Relaxed surfaces of Ba3ZrPbO7 (I4mm)

Miller indices refer to the conventional cell with roughly a = 4.2 Å, c = 21.8 Å. A slab's termination, or an adsorbate's site, needn't be the most stable one. Unless it was free, the lattice is the bulk crystal's, which may come from another functional.

A (001) slab (3 Ba, 7 O, 1 Pb and 1 Zr atoms), relaxed in r2SCAN with the first 2 atoms held:
12
Lattice="4.2589 0 0 0 4.2589 0 0 0 24.3028" pbc="T T F"
O 0 0 12.231
Ba 2.129 2.129 12.193
O 0 0 7.93
Ba 2.129 2.129 8.184
Pb 0 0 10.061
O 2.129 0 10.102
O 0 2.129 10.102
O 2.129 0 14.336
O 0 2.129 14.336
Zr 0 0 14.356
Ba 2.129 2.129 16.214
O 0 0 16.377

A (110) slab (12 Ba, 28 O, 4 Pb and 4 Zr atoms), relaxed in r2SCAN with the first 20 atoms held:
48
Lattice="6.023 0 0 -3.0115 10.8978 0 0 0 27.846" pbc="T T F"
O 3.012 0.012 12.417
Zr 3.012 2.116 12.417
Ba 0 4.005 12.417
O 3.012 4.184 12.417
O 0 6.579 12.417
Ba 3.012 6.829 12.417
Pb 0 8.744 12.417
Ba 3.012 10.872 12.417
O 1.506 2.09 13.923
O 4.517 2.09 13.923
O -1.506 8.781 13.923
O 1.506 8.781 13.923
O 0 0.012 15.429
Zr 0 2.116 15.429
Ba 3.012 4.005 15.429
O 0 4.184 15.429
O 3.012 6.579 15.429
Ba 0 6.829 15.429
Pb 3.012 8.744 15.429
Ba 0 10.872 15.429
O -1.144 8.709 8.212
O 4.133 2.131 8.387
O 0.072 0.05 9.35
Pb 3.16 8.757 9.341
Ba -0.082 10.874 9.411
Zr -0.284 2.106 9.46
O 0.151 4.102 9.494
Ba 2.864 4.069 9.461
O 2.8 6.638 9.517
Ba 0.017 6.777 9.451
O 1.364 8.885 10.63
O 1.661 2.042 10.801
O 4.682 2.078 11.128
O -1.685 8.76 11.119
O 1.67 2.078 16.718
O 1.326 8.76 16.727
O 4.672 2.042 17.045
O -1.648 8.885 17.216
O -0.211 6.638 18.329
Zr 2.728 2.106 18.386
Ba -0.147 4.069 18.385
O 3.162 4.102 18.352
Ba 3.029 6.777 18.395
Ba 2.93 10.874 18.435
O 3.083 0.05 18.496
Pb 0.148 8.757 18.505
O 1.121 2.131 19.459
O 1.868 8.709 19.634

A (101) slab (18 Ba, 42 O, 6 Pb and 6 Zr atoms), relaxed in r2SCAN with the first 26 atoms held:
72
Lattice="8.5178 0 0 -2.1295 11.1039 0 0 0 28.3396" pbc="T T F"
Ba 0 9.853 12.08
Ba 4.259 9.853 12.08
O 0 0.826 12.486
O 4.259 0.826 12.486
Ba 2.129 2.705 12.853
Ba 6.388 2.705 12.853
O 2.129 5.231 13.347
O 6.388 5.231 13.347
O 0 7.393 13.769
Pb 2.129 7.356 13.762
O 4.259 7.393 13.769
Pb 6.388 7.356 13.762
O 2.129 9.482 14.177
O 6.388 9.482 14.177
Zr 0 0.444 14.581
O 2.129 0.418 14.576
Zr 4.259 0.444 14.581
O 6.388 0.418 14.576
O 0 2.472 14.977
O 4.259 2.472 14.977
Ba 0 5.069 15.484
Ba 4.259 5.069 15.484
O 2.129 6.985 15.859
O 6.388 6.985 15.859
Ba 0 9.036 16.26
Ba 4.259 9.036 16.26
Ba -0.013 10.941 8.15
O 0.191 1.866 8.443
O 4.059 1.87 8.439
Ba 6.399 3.394 8.77
Ba 2.121 3.553 8.934
O -0.012 8.394 8.961
O 6.412 5.97 9.422
O 2.105 6.055 9.433
Pb 6.408 8.099 9.543
Pb 2.116 8.141 9.559
O 4.271 8.221 9.732
O 1.96 10.262 9.845
O -1.965 10.256 9.867
Zr -0.031 1.243 10.367
Zr 4.286 1.265 10.362
O 6.386 1.281 10.446
O 2.13 1.211 10.485
O -0.01 3.284 10.876
O 4.267 3.293 10.865
Ba -0.015 5.858 11.349
Ba 4.282 5.89 11.312
O 1.997 7.938 11.672
O 6.529 7.901 11.659
O 2.193 11.001 16.641
O 6.322 11.037 16.654
Ba 2.117 1.988 17.009
Ba 6.398 1.982 17.02
O 2.124 4.444 17.474
O 6.398 4.444 17.475
O 0.001 6.509 17.814
O 4.262 6.631 17.858
Pb 2.104 6.58 18.032
Pb 6.417 6.589 18.03
O 2.276 8.73 18.485
O 6.245 8.749 18.481
Zr 2.108 10.849 18.604
Zr 6.404 10.878 18.618
O -0.004 10.768 18.65
O 4.271 1.731 18.78
O -0.009 1.775 18.831
O 4.26 10.688 19.006
Ba 4.264 4.258 19.456
Ba -0.003 4.405 19.544
O 2.324 5.915 20.047
O 6.197 5.927 20.046
Ba 4.265 8.093 20.107

A (100) slab (15 Ba, 35 O, 5 Pb and 5 Zr atoms), relaxed in r2SCAN:
60
Lattice="4.2589 0 0 0 21.7956 0 0 0 24.3178" pbc="T T F"
O 2.129 8.773 7.827
O 0 0.014 7.874
Pb 0 19.657 7.852
O 2.129 2.104 8.042
O 2.129 12.955 7.955
O 2.129 19.661 7.954
Zr 0 2.117 8.07
Ba 0 6.741 8.083
Ba 0 10.9 8.136
Ba 0 14.986 8.076
O 0 17.51 8.082
O 0 4.163 8.207
O 2.129 6.562 9.935
O 2.129 15.117 9.91
Ba 2.129 21.711 9.944
O 0 1.989 10.046
Pb 2.129 8.735 9.966
O 0 8.806 10.047
O 0 12.997 10.045
Zr 2.129 13.042 10.002
Ba 2.129 17.811 9.993
O 0 19.749 10.007
Ba 2.129 3.968 10.051
O 2.129 10.919 10.075
O 0 0.002 12.159
Zr 0 2.054 12.159
O 2.129 2.079 12.159
O 0 4.153 12.159
Ba 0 6.809 12.159
O 2.129 8.672 12.159
Ba 0 10.871 12.159
O 2.129 13.091 12.159
Ba 0 14.946 12.159
O 0 17.476 12.159
Pb 0 19.647 12.159
O 2.129 19.664 12.159
O 2.129 10.919 14.243
O 0 1.989 14.272
Ba 2.129 3.968 14.267
O 0 8.806 14.271
O 0 12.997 14.272
Zr 2.129 13.042 14.316
Ba 2.129 17.811 14.325
O 0 19.749 14.311
O 2.129 6.562 14.382
Pb 2.129 8.735 14.352
O 2.129 15.117 14.408
Ba 2.129 21.711 14.374
O 0 4.163 16.111
Zr 0 2.117 16.248
Ba 0 6.741 16.235
Ba 0 10.9 16.182
Ba 0 14.986 16.242
O 0 17.51 16.236
O 2.129 2.104 16.276
O 0 0.014 16.443
O 2.129 12.955 16.363
O 2.129 19.661 16.364
O 2.129 8.773 16.491
Pb 0 19.657 16.466
